Relaxed point defects in HfSi5N8 (Cmc21)

Each is one defect in a periodic cell, named by the atoms that it adds and removes. Nearby atoms may have rearranged, and its site needn't be the most stable one. Unless it was free, the lattice is the bulk crystal's, which may come from another functional.

N in place of one Hf atom (Hf7N65Si40, charge -4, atomic moments summing to 0.7 μB), loosely relaxed in r2SCAN:
112
Lattice="5.922 0 7.7571 5.922 0 -7.7571 1.4805 13.5851 0" pbc="T T T"
N 7.405 7.802 -5.669
Si 7.407 6.072 -5.586
N 5.949 12.093 -5.56
N 6.521 13.304 -5.088
N 5.93 5.619 -4.762
N 5.956 1.862 -4.297
N 4.403 10.275 -4.2
N 7.427 10.265 -4.185
Si 8.922 11.263 -4.222
Si 4.423 8.587 -4.083
Si 7.42 8.577 -4.086
Si 5.902 11.138 -4.077
Si 4.416 2.255 -3.694
Si 7.452 2.257 -3.645
N 4.428 3.926 -3.255
N 7.442 3.934 -3.242
Si 5.933 4.784 -3.236
Si 8.917 4.806 -3.248
N 5.921 8.149 -3.246
N 8.905 8.143 -3.245
Hf 5.871 0.012 -3.068
N 8.926 12.323 -2.917
N 5.86 12.215 -2.802
N 4.384 1.379 -2.144
N 7.457 1.397 -2.116
N 2.95 5.767 -1.796
N 5.929 5.765 -1.786
N 8.91 5.769 -1.789
Hf 4.453 13.288 -1.751
Hf 10.325 13.308 -1.778
Si 2.958 7.495 -1.648
Si 5.927 7.492 -1.649
Si 8.895 7.495 -1.649
Si 1.487 2.222 -0.773
Si 10.354 2.217 -0.774
N 4.448 7.972 -0.828
N 7.411 7.981 -0.829
N 10.371 7.969 -0.823
Si 4.431 2.238 -0.639
Si 7.412 2.25 -0.62
N 2.946 3.224 -0.547
N 5.917 3.218 -0.53
N 8.905 3.228 -0.531
Si 2.957 4.904 -0.26
Si 8.897 4.909 -0.252
Si 11.846 4.877 -0.26
Si 5.925 4.906 -0.25
N 1.491 11.827 -0.241
N 4.455 11.99 -0.087
N 10.366 11.989 -0.078
N 10.291 0.708 -0.003
N 7.419 12.084 0.012
N 1.534 0.752 0.052
N 4.363 1.048 0.544
Si 11.889 11.45 0.505
N 7.481 1.084 0.575
N 1.477 5.323 0.607
N 4.439 5.339 0.607
N 7.41 5.348 0.611
N 10.378 5.332 0.612
Si 2.937 11.473 0.571
Si 5.949 11.528 0.63
Si 8.872 11.518 0.639
Si 1.487 8.839 0.685
Si 10.359 8.847 0.692
Si 4.454 8.861 0.686
Si 7.406 8.877 0.684
N 2.968 9.728 0.711
N 11.839 9.733 0.734
N 5.929 9.777 0.708
N 8.891 9.769 0.716
Hf 2.701 0.285 1.623
Hf 5.925 0.296 1.593
Hf 9.148 0.277 1.612
N 4.458 7.829 2.09
N 10.362 7.809 2.091
N 7.409 7.855 2.098
N 2.985 12.189 2.122
Si 4.448 6.1 2.17
Si 7.409 6.119 2.176
Si 10.373 6.078 2.176
N 5.876 12.345 2.202
N 8.982 12.337 2.207
N 2.97 5.641 2.985
N 8.887 5.649 2.989
N 5.93 5.653 2.983
N 5.926 1.781 3.138
N 2.919 1.785 3.186
N 8.924 1.816 3.168
N 7.406 10.375 3.545
N 4.48 10.307 3.553
Si 5.918 11.375 3.638
Si 8.891 11.368 3.645
Si 4.466 8.621 3.675
Si 7.404 8.671 3.679
Si 4.445 2.171 3.943
Si 7.41 2.174 3.945
N 4.451 3.881 4.419
N 7.404 3.881 4.429
Si 5.929 4.769 4.483
Si 8.866 4.799 4.505
N 5.939 8.172 4.525
N 8.869 8.167 4.523
N 5.914 12.347 5.003
N 8.884 12.339 5.007
N 4.44 1.417 5.463
N 7.398 1.41 5.47
N 5.923 5.738 5.951
Si 5.928 7.475 6.103
Hf 7.39 13.393 6.06
N 7.399 7.957 6.935
N 5.919 3.183 7.228

N in place of one Si atom (Hf8N65Si39, charge +1), loosely relaxed in r2SCAN:
112
Lattice="5.922 0 7.7571 5.922 0 -7.7571 1.4805 13.5851 0" pbc="T T T"
Hf 5.891 0.372 -5.834
N 7.394 7.832 -5.759
N 5.921 12.296 -5.7
Si 7.396 6.088 -5.625
N 5.909 5.563 -4.798
N 7.402 10.32 -4.353
Si 5.921 11.258 -4.31
Si 8.875 11.269 -4.32
Si 4.44 8.607 -4.182
Si 7.402 8.61 -4.18
N 8.835 1.418 -4.119
N 5.713 1.562 -4.03
Si 7.361 2.064 -3.362
N 4.449 2.09 -3.346
N 4.442 3.596 -3.259
N 7.418 3.766 -3.301
Si 5.937 4.669 -3.3
Si 8.895 4.723 -3.307
N 5.922 8.177 -3.339
N 8.882 8.185 -3.336
N 5.922 12.326 -2.995
N 8.845 12.361 -3.018
N 4.443 1.44 -2.03
Hf 10.362 13.238 -2.021
Hf 4.453 13.258 -2.011
Hf 7.39 13.256 -2.007
N 2.982 5.711 -1.896
N 5.901 5.712 -1.896
N 8.885 5.736 -1.885
N 7.382 1.297 -1.805
N 10.363 1.287 -1.84
Si 2.964 7.471 -1.765
Si 5.918 7.472 -1.765
Si 8.884 7.483 -1.758
N 4.44 7.959 -0.933
N 7.398 7.955 -0.932
N 10.364 7.97 -0.931
Si 4.442 2.377 -0.529
N 2.954 3.275 -0.468
N 5.929 3.276 -0.469
N 8.89 3.267 -0.48
Si 1.47 2.338 -0.415
Si 7.412 2.337 -0.416
Si 10.363 2.323 -0.447
Si 2.96 4.98 -0.293
Si 5.924 4.981 -0.293
Si 8.887 4.974 -0.302
Si 11.84 4.974 -0.303
N 4.433 12.147 -0.219
N 7.41 12.145 -0.219
N 10.365 12.142 -0.232
N 1.477 5.396 0.545
N 4.442 5.405 0.547
N 7.406 5.397 0.546
N 10.364 5.4 0.543
Si 2.95 11.539 0.47
Si 5.922 11.532 0.468
Si 8.892 11.536 0.47
Si 11.845 11.544 0.472
N 4.442 1.134 0.626
Si 1.479 8.852 0.57
Si 4.439 8.856 0.566
Si 7.403 8.85 0.569
Si 10.365 8.853 0.572
N 2.958 9.811 0.567
N 5.922 9.807 0.561
N 8.884 9.809 0.568
N 11.845 9.812 0.568
N 1.44 1.302 0.922
N 7.44 1.299 0.918
N 10.363 1.252 0.872
Hf 2.953 0.323 1.791
Hf 5.93 0.322 1.792
Hf 8.911 0.369 1.918
N 4.441 7.848 1.997
N 7.41 7.834 1.999
N 10.364 7.829 1.998
N 2.953 12.31 2.048
N 5.922 12.291 2.045
N 8.89 12.307 2.048
Si 4.441 6.106 2.127
Si 7.409 6.089 2.133
Si 10.364 6.086 2.128
N 2.96 5.603 2.95
N 5.923 5.605 2.95
N 8.897 5.562 2.959
N 4.434 10.331 3.41
N 7.409 10.326 3.411
N 10.363 10.317 3.405
Si 5.922 11.262 3.437
Si 8.889 11.266 3.437
N 5.967 1.418 3.639
Si 4.438 8.62 3.579
Si 7.404 8.614 3.578
N 9.085 1.55 3.726
Si 4.44 2.024 4.333
Si 7.443 2.061 4.395
N 4.442 3.752 4.43
Si 5.911 4.723 4.45
N 5.921 8.192 4.42
N 8.883 8.174 4.418
N 7.387 3.764 4.454
Si 8.868 4.668 4.457
N 8.92 12.359 4.738
N 5.922 12.322 4.754
Hf 7.405 13.239 5.736
N 5.921 5.738 5.87
N 7.423 1.297 5.954
Si 5.921 7.486 5.997
N 7.407 7.957 6.825
N 5.915 3.268 7.275
N 7.4 12.143 7.523

N in place of one Si atom (Hf8N65Si39, charge +3), loosely relaxed in r2SCAN:
112
Lattice="5.922 0 7.7571 5.922 0 -7.7571 1.4805 13.5851 0" pbc="T T T"
Hf 5.923 0.331 -5.885
N 7.408 7.858 -5.789
Si 7.423 6.116 -5.698
N 5.919 12.292 -5.696
N 5.921 5.574 -4.961
N 7.407 10.329 -4.362
Si 5.923 11.261 -4.308
Si 8.884 11.262 -4.307
Si 4.447 8.624 -4.201
Si 7.398 8.629 -4.199
N 5.922 1.396 -4.072
N 8.881 1.405 -4.047
Si 4.453 2.031 -3.397
Si 7.391 2.031 -3.397
N 4.449 3.759 -3.376
N 7.394 3.758 -3.379
Si 5.921 4.717 -3.443
Si 8.868 4.692 -3.368
N 5.923 8.228 -3.351
N 8.878 8.169 -3.365
N 5.919 12.325 -2.992
N 8.887 12.324 -2.991
N 5.927 5.767 -2.092
Hf 7.403 13.237 -2.011
Hf 4.44 13.255 -2.016
Hf 10.363 13.255 -2.015
N 3.078 5.732 -1.918
N 8.763 5.735 -1.918
N 4.483 1.349 -1.785
N 7.361 1.348 -1.784
N 10.366 1.301 -1.788
Si 2.971 7.505 -1.778
Si 5.922 7.457 -1.79
Si 8.872 7.508 -1.777
N 10.357 7.976 -0.961
N 4.447 7.91 -0.92
N 7.398 7.911 -0.918
N 2.955 3.26 -0.467
N 8.887 3.261 -0.467
Si 1.46 2.327 -0.404
Si 4.379 2.309 -0.386
Si 7.463 2.309 -0.386
Si 10.382 2.327 -0.404
N 11.843 3.292 -0.445
Si 3.027 4.93 -0.36
Si 8.813 4.931 -0.358
N 5.921 3.413 -0.265
Si 11.843 4.992 -0.31
N 1.483 12.171 -0.2
N 4.445 12.179 -0.205
N 7.4 12.174 -0.206
N 10.359 12.178 -0.202
N 5.92 4.622 0.292
N 1.56 5.428 0.479
N 10.282 5.428 0.479
Si 1.483 8.881 0.535
Si 4.448 8.867 0.542
Si 7.397 8.869 0.542
Si 10.36 8.879 0.538
N 2.973 9.818 0.534
N 5.922 9.818 0.539
N 8.873 9.82 0.538
N 11.843 9.823 0.535
Si 2.966 11.551 0.474
Si 5.924 11.553 0.477
Si 8.877 11.554 0.475
Si 11.843 11.554 0.475
N 4.709 5.22 0.597
N 7.132 5.22 0.597
N 1.488 1.294 0.922
N 4.452 1.317 0.945
N 7.388 1.32 0.947
N 10.355 1.293 0.922
Hf 2.956 0.332 1.889
Hf 5.92 0.325 1.913
Hf 8.885 0.331 1.889
N 4.445 7.832 1.965
N 7.397 7.833 1.965
N 10.359 7.855 1.967
Si 10.342 6.115 2.059
N 2.966 12.29 2.06
N 5.922 12.29 2.064
N 8.878 12.295 2.061
Si 4.498 6.124 2.18
Si 7.344 6.125 2.179
N 2.99 5.592 2.886
N 8.853 5.59 2.885
N 5.922 5.623 3.02
N 4.439 10.317 3.395
N 7.404 10.319 3.398
N 10.361 10.327 3.392
Si 8.882 11.262 3.449
Si 5.921 11.255 3.452
Si 4.437 8.62 3.566
Si 7.407 8.622 3.566
N 5.921 1.425 3.7
N 8.885 1.406 3.709
Si 4.44 2.03 4.386
Si 7.402 2.03 4.385
Si 8.895 4.693 4.39
N 5.922 8.183 4.391
N 8.888 8.169 4.392
N 4.433 3.765 4.458
N 7.409 3.765 4.457
Si 5.921 4.698 4.488
N 5.915 12.312 4.774
N 8.889 12.318 4.77
Hf 7.403 13.238 5.754
N 5.921 5.756 5.871
N 7.4 1.302 5.969
Si 5.922 7.511 5.977
N 7.408 7.975 6.796

N in place of one Si atom (Hf8N65Si39, charge -1), loosely relaxed in r2SCAN:
112
Lattice="5.922 0 7.7571 5.922 0 -7.7571 1.4805 13.5851 0" pbc="T T T"
Hf 5.892 0.347 -5.826
N 7.425 7.846 -5.77
N 5.913 12.255 -5.743
Si 7.448 6.11 -5.648
N 5.973 5.624 -4.804
N 7.408 10.308 -4.366
Si 5.924 11.249 -4.345
Si 8.867 11.293 -4.348
N 5.839 1.949 -4.235
N 4.734 2.66 -4.197
Si 4.446 8.604 -4.177
Si 7.413 8.617 -4.184
N 8.805 1.507 -4.093
Si 7.403 2.185 -3.355
N 4.621 3.751 -3.388
N 7.491 3.881 -3.251
Si 6.051 4.819 -3.267
Si 8.963 4.79 -3.284
N 5.932 8.176 -3.334
N 8.886 8.183 -3.328
N 5.971 12.33 -3.072
N 8.834 12.448 -3.115
Hf 4.465 13.429 -2.298
Hf 10.323 13.252 -2.048
N 7.322 1.34 -1.875
N 3.02 5.674 -1.906
N 8.92 5.773 -1.853
Hf 7.337 13.243 -1.91
N 10.275 1.303 -1.8
N 5.939 5.772 -1.85
Si 2.98 7.442 -1.763
Si 5.934 7.515 -1.739
Si 8.896 7.509 -1.738
N 4.443 1.083 -1.588
N 4.444 7.963 -0.929
N 7.411 7.992 -0.921
N 10.385 7.968 -0.925
N 2.958 3.229 -0.462
N 5.897 3.27 -0.473
N 11.828 3.262 -0.453
Si 4.437 2.248 -0.39
Si 1.46 2.302 -0.404
Si 7.365 2.316 -0.443
Si 10.345 2.305 -0.402
N 8.865 3.263 -0.442
Si 2.983 4.923 -0.299
Si 5.928 4.958 -0.28
Si 8.897 4.964 -0.287
Si 11.863 4.955 -0.299
N 10.342 12.107 -0.256
N 4.439 12.189 -0.274
N 7.402 12.064 -0.226
Si 11.838 11.527 0.442
Si 2.979 11.569 0.411
Si 5.884 11.568 0.447
N 1.507 5.389 0.541
N 7.415 5.401 0.547
N 2.969 9.818 0.542
Si 8.873 11.51 0.479
N 4.45 5.4 0.55
N 10.388 5.399 0.55
Si 1.5 8.867 0.556
Si 4.441 8.873 0.569
Si 7.4 8.872 0.589
Si 10.377 8.85 0.578
N 5.913 9.816 0.571
N 8.897 9.782 0.578
N 11.854 9.792 0.552
N 7.359 1.211 0.813
N 1.436 1.282 0.945
N 10.387 1.253 0.909
N 4.452 1.373 1.071
Hf 8.833 0.271 1.83
Hf 2.955 0.352 1.882
Hf 5.934 0.357 1.964
N 7.415 7.825 2
N 10.382 7.827 2.002
N 4.457 7.851 1.998
N 2.944 12.278 2.002
N 5.914 12.292 2.045
Si 4.476 6.112 2.123
Si 7.429 6.088 2.126
Si 10.399 6.094 2.126
N 8.865 12.233 2.054
N 8.922 5.569 2.942
N 3.002 5.635 2.954
N 5.954 5.598 2.953
N 4.422 10.326 3.416
N 7.373 10.288 3.387
N 10.364 10.297 3.403
Si 5.91 11.266 3.433
Si 8.863 11.232 3.462
N 8.52 1.023 3.629
Si 4.44 8.626 3.582
Si 7.397 8.598 3.58
N 5.806 1.456 3.713
Si 7.334 1.96 4.357
Si 4.369 2.061 4.392
N 7.44 3.712 4.412
Si 5.966 4.693 4.449
Si 8.91 4.653 4.42
N 5.916 8.169 4.425
N 8.884 8.15 4.418
N 4.464 3.794 4.472
N 5.877 12.334 4.74
N 8.797 12.186 4.829
Hf 7.403 13.213 5.758
N 5.963 5.722 5.872
N 7.313 1.297 5.975
Si 5.936 7.467 6.002
N 7.424 7.938 6.824
N 7.383 12.115 7.515

N in place of one Si atom (Hf8N65Si39, charge -3), loosely relaxed in r2SCAN:
112
Lattice="5.922 0 7.7571 5.922 0 -7.7571 1.4805 13.5851 0" pbc="T T T"
N 7.418 7.849 -5.776
Hf 5.896 0.441 -5.737
N 5.928 12.273 -5.727
Si 7.407 6.105 -5.636
N 5.942 5.663 -4.807
N 5.22 3.093 -4.393
N 7.408 10.306 -4.371
Si 5.926 11.257 -4.339
Si 8.869 11.289 -4.343
N 5.897 1.793 -4.15
Si 4.445 8.603 -4.186
Si 7.403 8.614 -4.191
N 8.858 1.411 -4.054
Si 7.411 2.096 -3.362
Si 5.916 4.558 -3.419
Si 8.913 4.751 -3.29
N 5.927 8.184 -3.34
N 8.884 8.18 -3.341
N 7.502 3.802 -3.237
N 4.422 3.732 -3.15
N 8.859 12.388 -3.069
N 5.958 12.313 -3.049
Hf 4.473 13.456 -2.293
Hf 10.344 13.248 -2.049
Hf 7.338 13.297 -1.953
N 2.952 5.703 -1.894
N 5.952 5.708 -1.924
N 8.92 5.762 -1.868
N 7.389 1.301 -1.817
N 10.316 1.299 -1.777
Si 2.965 7.445 -1.768
Si 5.93 7.428 -1.78
Si 8.888 7.492 -1.753
N 4.429 1.056 -1.517
N 4.444 7.95 -0.948
N 7.401 7.974 -0.942
N 10.374 7.984 -0.938
Si 1.466 2.31 -0.388
Si 4.439 2.272 -0.375
Si 7.381 2.308 -0.417
Si 10.356 2.308 -0.382
N 2.952 3.243 -0.425
N 5.914 3.253 -0.44
N 8.875 3.262 -0.425
N 11.832 3.272 -0.445
Si 5.923 4.954 -0.351
Si 2.965 4.939 -0.308
Si 8.887 4.964 -0.296
Si 11.847 4.965 -0.296
N 4.429 12.195 -0.258
N 7.404 12.097 -0.241
N 10.35 12.109 -0.249
Si 2.971 11.58 0.428
Si 5.888 11.58 0.432
N 1.489 5.409 0.538
N 4.446 5.402 0.525
N 7.399 5.404 0.525
N 10.368 5.419 0.534
Si 4.441 8.868 0.543
N 2.969 9.82 0.541
N 5.912 9.819 0.546
Si 8.87 11.531 0.47
Si 11.844 11.546 0.459
Si 1.49 8.875 0.557
Si 7.391 8.865 0.56
Si 10.365 8.856 0.575
N 8.882 9.792 0.559
N 11.842 9.803 0.566
N 7.373 1.237 0.874
N 1.456 1.285 0.943
N 10.39 1.259 0.923
N 4.457 1.399 1.098
Hf 2.957 0.35 1.87
Hf 8.861 0.301 1.871
Hf 5.931 0.371 1.972
N 4.447 7.844 1.979
N 7.4 7.824 1.982
N 10.358 7.829 1.993
N 2.929 12.291 2.022
N 5.925 12.285 2.038
Si 4.452 6.096 2.104
Si 7.412 6.074 2.111
Si 10.379 6.079 2.13
N 8.872 12.244 2.052
N 2.978 5.624 2.946
N 5.927 5.602 2.941
N 8.889 5.57 2.937
N 4.428 10.32 3.398
N 7.381 10.287 3.376
N 10.365 10.298 3.388
Si 5.917 11.265 3.425
Si 8.87 11.24 3.456
Si 4.436 8.619 3.561
Si 7.396 8.596 3.562
N 8.574 1.088 3.656
N 5.833 1.447 3.73
Si 4.389 2.042 4.409
Si 7.352 1.992 4.37
N 7.388 3.736 4.419
Si 8.899 4.638 4.442
Si 5.933 4.696 4.442
N 5.913 8.168 4.411
N 8.879 8.159 4.41
N 4.444 3.781 4.461
N 5.906 12.319 4.739
N 8.815 12.197 4.817
Hf 7.416 13.213 5.763
N 5.935 5.732 5.867
N 7.321 1.31 5.982
Si 5.925 7.472 5.994
N 7.407 7.967 6.815
N 7.385 12.08 7.493

N in place of one Si atom (Hf8N65Si39, charge -5), loosely relaxed in r2SCAN:
112
Lattice="5.922 0 7.7571 5.922 0 -7.7571 1.4805 13.5851 0" pbc="T T T"
Hf 5.94 0.287 -5.95
N 7.418 7.846 -5.802
Si 7.407 6.11 -5.671
N 5.92 12.237 -5.746
N 5.951 5.647 -4.855
N 7.419 10.288 -4.437
Si 8.892 11.267 -4.363
Si 5.921 11.238 -4.342
N 6.407 1.014 -4.228
Si 4.434 8.615 -4.222
Si 7.407 8.617 -4.224
N 8.958 1.509 -3.939
Si 7.419 2.031 -3.39
N 4.439 3.914 -3.383
Si 5.858 4.7 -3.352
N 5.922 8.183 -3.373
N 8.893 8.185 -3.372
N 7.388 3.786 -3.344
Si 8.86 4.728 -3.324
N 5.923 12.154 -2.991
N 8.972 12.222 -3.009
N 4.45 1.317 -2.507
Hf 4.507 13.459 -2.276
Hf 7.342 13.45 -2.272
Hf 10.325 13.25 -2.04
N 2.924 5.763 -1.901
N 5.959 5.762 -1.9
N 8.874 5.766 -1.902
N 7.43 1.349 -1.798
Si 2.957 7.484 -1.785
Si 5.926 7.485 -1.787
Si 8.879 7.502 -1.784
N 10.364 1.318 -1.705
N 4.445 0.925 -1.081
N 4.444 7.992 -0.97
N 7.402 8.01 -0.97
N 10.364 7.985 -0.965
Si 1.507 2.315 -0.409
Si 7.375 2.317 -0.407
N 2.981 3.276 -0.411
N 5.902 3.278 -0.408
N 8.866 3.298 -0.443
N 11.859 3.295 -0.444
N 4.423 12.11 -0.355
N 7.419 12.103 -0.353
Si 10.363 2.34 -0.34
Si 2.968 4.972 -0.344
Si 5.916 4.975 -0.342
Si 8.873 4.986 -0.317
Si 11.852 4.981 -0.318
N 10.37 12.12 -0.26
Si 4.441 2.307 -0.109
Si 5.919 11.652 0.343
Si 11.842 11.542 0.438
Si 3.009 11.567 0.387
Si 8.835 11.566 0.391
N 1.491 5.438 0.505
N 4.441 5.439 0.509
N 7.391 5.449 0.507
N 10.363 5.43 0.511
Si 1.489 8.882 0.54
Si 4.452 8.907 0.529
Si 7.389 8.917 0.533
Si 10.356 8.873 0.549
N 2.958 9.807 0.516
N 8.89 9.806 0.523
N 11.842 9.799 0.525
N 5.917 9.853 0.532
N 1.545 1.27 0.878
N 7.334 1.273 0.882
N 10.361 1.392 1.011
N 4.438 1.56 1.394
Hf 8.86 0.289 1.809
N 10.363 7.835 1.961
N 4.444 7.855 1.957
N 7.383 7.87 1.954
N 2.987 12.234 1.984
N 8.854 12.235 1.987
N 5.919 12.351 1.982
Hf 2.908 0.416 2.076
Hf 5.968 0.415 2.073
Si 4.441 6.115 2.09
Si 7.396 6.13 2.086
Si 10.364 6.087 2.112
N 2.966 5.622 2.921
N 5.917 5.628 2.921
N 8.852 5.657 2.903
N 4.468 10.314 3.341
N 7.375 10.318 3.344
N 10.347 10.287 3.319
Si 5.922 11.318 3.367
Si 8.874 11.268 3.396
N 8.408 1.021 3.532
Si 4.451 8.634 3.533
Si 7.393 8.637 3.535
N 5.849 1.509 3.815
Si 7.387 2.033 4.364
N 7.415 3.789 4.41
Si 5.944 4.728 4.43
Si 8.945 4.703 4.403
N 5.921 8.18 4.39
N 8.872 8.191 4.39
Si 4.443 2.1 4.507
N 4.441 3.835 4.487
N 8.8 12.225 4.749
N 5.924 12.384 4.681
Hf 7.445 13.25 5.717
N 5.928 5.76 5.856
N 7.377 1.352 5.956
Si 5.924 7.492 5.973
N 7.397 7.998 6.79
N 7.394 12.119 7.496

N in place of one Si atom (Hf8N65Si39, charge +2, atomic moments summing to 0.7 μB), loosely relaxed in r2SCAN:
112
Lattice="5.922 0 7.7571 5.922 0 -7.7571 1.4805 13.5851 0" pbc="T T T"
Hf 5.918 0.331 -5.887
N 7.41 7.86 -5.789
Si 7.424 6.125 -5.698
N 5.917 12.294 -5.696
N 5.922 5.577 -4.958
N 7.406 10.329 -4.36
Si 5.921 11.262 -4.309
Si 8.882 11.266 -4.312
Si 4.447 8.625 -4.202
Si 7.396 8.627 -4.201
N 5.922 1.4 -4.072
N 8.881 1.404 -4.049
Si 4.45 2.032 -3.398
Si 7.394 2.031 -3.397
N 4.445 3.762 -3.378
N 7.399 3.761 -3.378
Si 5.922 4.706 -3.449
Si 8.874 4.697 -3.36
N 8.877 8.17 -3.361
N 5.921 8.227 -3.35
N 5.919 12.324 -2.991
N 8.887 12.325 -2.992
N 5.923 5.766 -2.085
Hf 7.401 13.235 -2.016
Hf 4.44 13.253 -2.02
Hf 10.368 13.251 -2.017
N 3.081 5.732 -1.918
N 8.761 5.732 -1.918
N 4.482 1.35 -1.788
N 7.362 1.348 -1.787
N 10.365 1.302 -1.789
Si 2.966 7.497 -1.776
Si 5.922 7.472 -1.784
Si 8.877 7.497 -1.776
N 10.358 7.977 -0.959
N 4.442 7.911 -0.919
N 7.402 7.912 -0.919
N 2.955 3.261 -0.465
N 8.888 3.261 -0.465
Si 1.461 2.323 -0.403
Si 4.377 2.306 -0.388
Si 7.466 2.305 -0.387
Si 10.382 2.324 -0.404
N 11.844 3.291 -0.445
Si 3.024 4.933 -0.368
Si 8.819 4.933 -0.367
N 5.922 3.411 -0.262
Si 11.844 4.993 -0.314
N 1.482 12.172 -0.201
N 4.445 12.181 -0.208
N 7.4 12.172 -0.21
N 10.358 12.179 -0.206
N 5.921 4.62 0.296
N 1.559 5.426 0.483
N 10.284 5.425 0.483
Si 1.483 8.88 0.542
Si 4.446 8.868 0.544
Si 7.398 8.869 0.544
Si 10.36 8.878 0.543
N 2.972 9.821 0.533
N 5.921 9.819 0.536
N 8.873 9.821 0.535
N 11.842 9.826 0.535
Si 2.967 11.556 0.476
Si 5.922 11.556 0.475
Si 8.878 11.556 0.475
Si 11.84 11.557 0.477
N 4.708 5.218 0.599
N 7.134 5.218 0.599
N 1.489 1.293 0.924
N 4.455 1.316 0.942
N 7.387 1.316 0.945
N 10.354 1.294 0.922
Hf 2.961 0.332 1.888
Hf 5.918 0.323 1.91
Hf 8.889 0.331 1.888
N 4.449 7.833 1.966
N 7.394 7.834 1.966
N 10.355 7.858 1.969
Si 10.342 6.123 2.06
N 2.967 12.295 2.059
N 5.924 12.288 2.062
N 8.877 12.295 2.059
Si 4.498 6.127 2.181
Si 7.345 6.127 2.181
N 2.991 5.592 2.888
N 8.853 5.592 2.888
N 5.922 5.622 3.02
N 4.437 10.317 3.396
N 7.404 10.317 3.397
N 10.36 10.327 3.394
Si 5.92 11.255 3.45
Si 8.884 11.262 3.447
Si 4.436 8.62 3.566
Si 7.406 8.62 3.566
N 5.922 1.422 3.698
N 8.885 1.404 3.708
Si 4.44 2.026 4.385
Si 7.404 2.026 4.386
Si 8.892 4.697 4.397
N 5.921 8.183 4.394
N 8.887 8.17 4.396
N 4.436 3.762 4.454
N 7.408 3.762 4.454
Si 5.922 4.699 4.492
N 5.917 12.309 4.772
N 8.885 12.317 4.769
Hf 7.399 13.237 5.752
N 5.922 5.754 5.871
N 7.399 1.301 5.969
Si 5.921 7.506 5.979
N 7.406 7.978 6.799

N in place of one Si atom (Hf8N65Si39, charge -2, atomic moments summing to 0.7 μB), loosely relaxed in r2SCAN:
112
Lattice="5.922 0 7.7571 5.922 0 -7.7571 1.4805 13.5851 0" pbc="T T T"
Hf 5.902 0.405 -5.797
N 7.426 7.846 -5.768
N 5.929 12.262 -5.731
Si 7.438 6.108 -5.643
N 5.97 5.629 -4.806
N 7.409 10.306 -4.367
N 4.75 2.737 -4.342
Si 5.926 11.255 -4.337
Si 8.87 11.29 -4.342
N 5.854 1.871 -4.236
Si 4.447 8.605 -4.178
Si 7.412 8.617 -4.184
N 8.798 1.49 -4.092
Si 7.352 2.157 -3.386
N 4.593 3.756 -3.317
N 7.463 3.865 -3.25
Si 5.997 4.788 -3.274
Si 8.931 4.77 -3.285
N 5.932 8.178 -3.332
N 8.888 8.183 -3.328
N 5.957 12.317 -3.051
N 8.851 12.396 -3.075
Hf 4.454 13.441 -2.31
Hf 10.321 13.258 -2.042
N 7.342 1.337 -1.867
N 3.01 5.685 -1.898
N 5.941 5.77 -1.851
N 8.915 5.769 -1.856
Hf 7.343 13.267 -1.939
N 10.286 1.307 -1.806
Si 2.978 7.443 -1.761
Si 5.934 7.504 -1.74
Si 8.896 7.502 -1.74
N 4.425 1.07 -1.562
N 4.445 7.967 -0.928
N 7.412 7.991 -0.922
N 10.383 7.971 -0.925
N 2.958 3.236 -0.456
N 5.909 3.266 -0.456
N 11.833 3.265 -0.454
Si 1.466 2.303 -0.409
Si 4.441 2.257 -0.388
Si 7.374 2.31 -0.442
Si 10.351 2.305 -0.407
N 8.871 3.264 -0.442
Si 2.981 4.928 -0.3
Si 5.93 4.955 -0.287
Si 8.897 4.963 -0.287
Si 11.861 4.956 -0.296
N 4.438 12.187 -0.263
N 7.404 12.077 -0.235
N 10.352 12.108 -0.249
Si 2.982 11.576 0.428
Si 5.889 11.575 0.443
N 1.505 5.395 0.541
N 7.415 5.403 0.547
N 10.385 5.405 0.546
Si 8.875 11.519 0.472
Si 11.847 11.535 0.455
N 4.451 5.4 0.551
Si 1.5 8.87 0.562
Si 4.444 8.878 0.57
Si 7.401 8.871 0.587
Si 10.377 8.852 0.582
N 2.971 9.819 0.553
N 5.919 9.817 0.57
N 8.896 9.785 0.575
N 11.853 9.795 0.562
N 7.371 1.213 0.824
N 10.394 1.24 0.887
N 1.465 1.267 0.915
N 4.465 1.386 1.077
Hf 8.856 0.271 1.832
Hf 2.965 0.352 1.873
Hf 5.941 0.365 1.97
N 4.458 7.847 1.997
N 7.414 7.824 2
N 10.378 7.825 2.003
N 8.869 12.232 2.049
N 2.943 12.289 2.02
N 5.929 12.292 2.045
Si 4.47 6.105 2.125
Si 7.432 6.082 2.13
Si 10.396 6.084 2.131
N 8.917 5.57 2.945
N 2.994 5.631 2.955
N 5.949 5.598 2.952
N 4.429 10.322 3.406
N 7.375 10.287 3.384
N 10.365 10.297 3.396
Si 5.913 11.27 3.432
Si 8.865 11.236 3.459
N 8.496 1.021 3.624
Si 4.442 8.625 3.578
Si 7.398 8.599 3.578
N 5.797 1.471 3.707
Si 7.325 1.971 4.35
Si 4.354 2.06 4.387
N 7.439 3.721 4.415
Si 8.946 4.636 4.432
Si 5.962 4.691 4.449
N 5.918 8.169 4.425
N 8.885 8.156 4.42
N 4.451 3.795 4.47
N 5.88 12.333 4.742
N 8.791 12.186 4.825
Hf 7.403 13.207 5.765
N 5.957 5.724 5.874
N 7.307 1.306 5.964
Si 5.936 7.467 6.003
N 7.422 7.946 6.825
N 7.39 12.092 7.507
